Relaxed surfaces of TlRbZnSiTe4 (C2/c)

Miller indices refer to the conventional cell with roughly a = 11.9 Å, b = 11.6 Å, c = 17.7 Å, beta = 103.3°. A slab's termination, or an adsorbate's site, needn't be the most stable one. Unless it was free, the lattice is the bulk crystal's, which may come from another functional.

A (001) slab (4 Rb, 4 Si, 16 Te, 4 Tl and 4 Zn atoms), relaxed in r2SCAN:
32
Lattice="8.3218 0 0 -0.1877 8.3197 0 0 0 30.3723" pbc="T T F"
Te 1.004 2.191 7.91
Te 5.249 2.094 7.991
Tl 5.003 5.379 8.513
Rb 0.978 6.549 8.655
Si 7.322 2.26 9.412
Zn 3.069 2.328 9.604
Te 7.084 4.379 10.733
Te 7.189 0.196 10.944
Te 3.148 4.544 10.988
Te 3.061 0.189 11.172
Zn 0.904 4.458 12.275
Si 0.93 0.369 12.455
Rb 5.172 2.426 13.317
Tl 3.995 6.502 13.52
Te 0.591 6.613 13.899
Te 0.762 2.383 13.966
Te 4.805 0.311 16.407
Te 4.788 4.4 16.473
Tl 1.384 4.511 16.852
Rb 0.395 0.268 17.056
Si 4.636 2.325 17.917
Zn 4.475 6.556 18.097
Te 2.506 2.505 19.2
Te 6.699 2.498 19.428
Te 2.23 6.47 19.384
Te 6.616 6.635 19.639
Zn 2.497 0.366 20.768
Si 6.567 0.434 20.96
Rb 4.401 4.465 21.717
Tl 0.376 5.634 21.86
Te 0.317 0.6 22.382
Te 4.562 0.503 22.463

A (11-2) slab (8 Rb, 8 Si, 32 Te, 8 Tl and 8 Zn atoms), relaxed in r2SCAN:
64
Lattice="8.3218 0 0 2.3801 21.933 0 0 0 29.7882" pbc="T T F"
Te 8.582 15.049 8.456
Te 6.293 11.134 8.56
Zn 8.431 12.477 8.634
Rb 4.467 14.404 8.788
Te 2.417 11.302 8.986
Rb 8.573 8.378 9.275
Tl 4.449 8.677 10.109
Si 8.492 15.207 10.966
Te 6.572 5.986 11.085
Zn 6.447 11.675 11.14
Te 2.375 6.149 11.191
Te 4.363 2.255 11.354
Te 8.559 2.546 11.354
Si 2.203 11.674 11.467
Te 8.641 17.643 11.532
Tl 7.587 21.051 11.635
Te 4.395 20.956 11.764
Te 6.408 14.207 11.917
Te 2.285 14.172 12.017
Si 8.663 4.963 12.114
Tl 5.193 17.476 12.099
Zn 4.424 4.72 12.209
Si 2.267 1.41 12.436
Te 8.52 10.536 12.472
Te 4.287 10.777 12.601
Tl 6.377 7.77 14.008
Zn 8.446 17.742 14.209
Rb 6.527 2.027 14.471
Te 8.403 5.311 14.585
Rb 2.322 8.285 14.672
Te 4.494 5.227 14.773
Te 8.583 20.315 14.825
Te 2.119 1.618 14.964
Te 6.208 16.706 15.015
Rb 8.38 13.648 15.116
Te 2.298 16.622 15.203
Rb 4.174 19.906 15.318
Zn 2.256 4.19 15.579
Tl 4.325 14.163 15.781
Te 6.415 11.156 17.187
Te 2.181 11.397 17.316
Si 8.435 20.523 17.353
Zn 6.278 17.213 17.579
Tl 5.509 4.457 17.69
Si 2.039 16.97 17.674
Te 8.416 7.761 17.771
Te 4.294 7.726 17.872
Te 6.307 0.977 18.024
Tl 3.115 0.882 18.153
Te 2.061 4.29 18.256
Si 8.499 10.258 18.322
Te 2.143 19.387 18.434
Te 6.339 19.678 18.434
Zn 4.255 10.258 18.648
Te 8.327 15.784 18.597
Te 4.13 15.947 18.703
Si 2.21 6.726 18.822
Tl 6.253 13.256 19.679
Rb 2.129 13.555 20.513
Te 8.285 10.631 20.803
Rb 6.235 7.529 21
Zn 2.271 9.456 21.154
Te 4.409 10.799 21.228
Te 2.12 6.883 21.332

A (110) slab (8 Rb, 8 Si, 32 Te, 8 Tl and 8 Zn atoms), relaxed in r2SCAN:
64
Lattice="8.3218 0 0 2.7555 17.1417 0 0 0 34.4081" pbc="T T F"
Tl 4.495 8.415 8.134
Te 6.081 11.024 9.115
Te 2.263 10.582 9.356
Zn 8.336 11.647 9.993
Tl 7.398 16.283 10.22
Te 4.272 16.335 10.292
Zn 6.3 9.325 11.107
Te 8.341 7.55 11.165
Te 4.148 7.602 11.337
Si 2.048 9.014 11.292
Rb 2.085 4.494 11.469
Rb 4.17 12.917 11.657
Te 8.597 13.45 11.891
Si 1.83 0.192 12.529
Te 3.999 1.487 12.462
Te 8.142 1.783 12.68
Te 2.163 10.198 13.579
Te 6.272 10.372 13.557
Si 8.391 11.675 13.69
Te 4.503 15.573 14.332
Rb 8.903 16.22 14.451
Zn 4.063 2.629 14.879
Si 8.28 2.889 14.977
Te 6.198 4.331 15.008
Te 1.999 4.366 15.168
Rb 8.184 7.517 15.153
Tl 5.103 12.347 15.936
Te 8.511 12.797 15.942
Tl 4.143 7.193 16.131
Zn 4.652 16.917 16.616
Te 4.132 1.033 16.931
Te 8.055 1.265 16.861
Te 2.083 9.339 17.547
Te 6.006 9.571 17.477
Zn 8.243 10.829 17.792
Tl 5.996 3.411 18.277
Te 4.384 14.948 18.466
Tl 7.792 15.399 18.472
Te 8.139 6.238 19.24
Rb 1.955 3.087 19.255
Te 3.941 6.273 19.4
Si 1.859 7.716 19.431
Zn 6.076 7.975 19.529
Rb 3.991 11.526 19.957
Te 8.391 12.172 20.076
Si 4.503 16.07 20.718
Te 7.975 0.406 20.829
Te 3.867 0.232 20.851
Te 1.997 8.822 21.728
Te 6.14 9.117 21.946
Si 8.309 10.412 21.879
Te 4.298 14.296 22.517
Rb 8.724 14.829 22.751
Rb 8.054 6.11 22.939
Si 8.09 1.59 23.116
Te 5.991 3.002 23.071
Te 1.798 3.054 23.243
Zn 3.839 1.279 23.301
Te 8.622 11.411 24.116
Tl 5.497 11.463 24.188
Zn 4.558 16.099 24.415
Te 7.875 0.022 25.052
Te 6.813 16.721 25.293
Tl 5.644 2.189 26.274

A (11-1) slab (8 Rb, 8 Si, 32 Te, 8 Tl and 8 Zn atoms), relaxed in r2SCAN:
64
Lattice="8.3218 0 0 2.5678 17.839 0 0 0 30.8631" pbc="T T F"
Tl 4.777 2.992 8.028
Te 1.656 2.961 8.169
Te 4.123 6.013 8.986
Te 8.308 6.39 9.079
Rb 8.388 12.5 9.205
Te 6.123 15.339 9.555
Si 1.978 4.899 9.67
Te 2.269 15.305 10.03
Te 6.353 9.658 10.123
Tl 4.263 12.474 10.111
Zn 8.285 16.507 10.085
Te 2.185 9.74 10.221
Zn 4.22 8.027 10.677
Si 8.455 8.338 10.68
Rb 1.692 0.545 10.901
Te 5.953 1.13 10.884
Rb 6.326 4.746 11.804
Te 1.896 4.107 12.079
Zn 6.278 14.883 12.141
Si 10.359 14.76 12.473
Te 8.347 13.344 12.998
Te 8.228 7.732 13.1
Te 4.319 7.541 13.24
Te 4.128 13.524 13.209
Si 5.782 0.389 13.297
Zn 2.076 6.294 13.545
Tl 6.174 10.21 13.492
Te 6.256 16.965 13.792
Te 10.452 16.879 13.909
Rb 2.147 10.451 14.255
Te 5.913 2.433 14.754
Tl 2.484 2.03 14.986
Tl 5.275 5.841 15.877
Te 1.845 5.438 16.109
Rb 8.18 15.259 16.608
Te 8.196 8.831 16.954
Te 4.07 8.745 17.071
Zn 5.683 1.577 17.318
Tl 4.153 15.501 17.371
Te 3.44 0.33 17.623
Si 1.977 7.482 17.566
Te 6.199 12.186 17.654
Te 7.853 0.139 17.763
Te 1.979 12.366 17.865
Si 8.289 10.95 18.39
Zn 4.048 10.827 18.722
Te 5.863 3.765 18.784
Rb 1.432 3.125 19.059
Te 1.806 6.741 19.979
Rb 6.067 7.326 19.962
Si 10.193 17.372 20.183
Zn 6.106 17.683 20.186
Te 8.142 15.97 20.642
Te 3.974 16.052 20.74
Zn 2.042 9.203 20.778
Te 8.057 10.405 20.833
Tl 6.064 13.236 20.752
Si 5.781 2.972 21.193
Te 4.204 10.371 21.308
Rb 1.939 13.21 21.659
Te 7.773 1.481 21.784
Te 3.635 1.858 21.877
Te 6.103 4.91 22.694
Tl 2.981 4.879 22.835
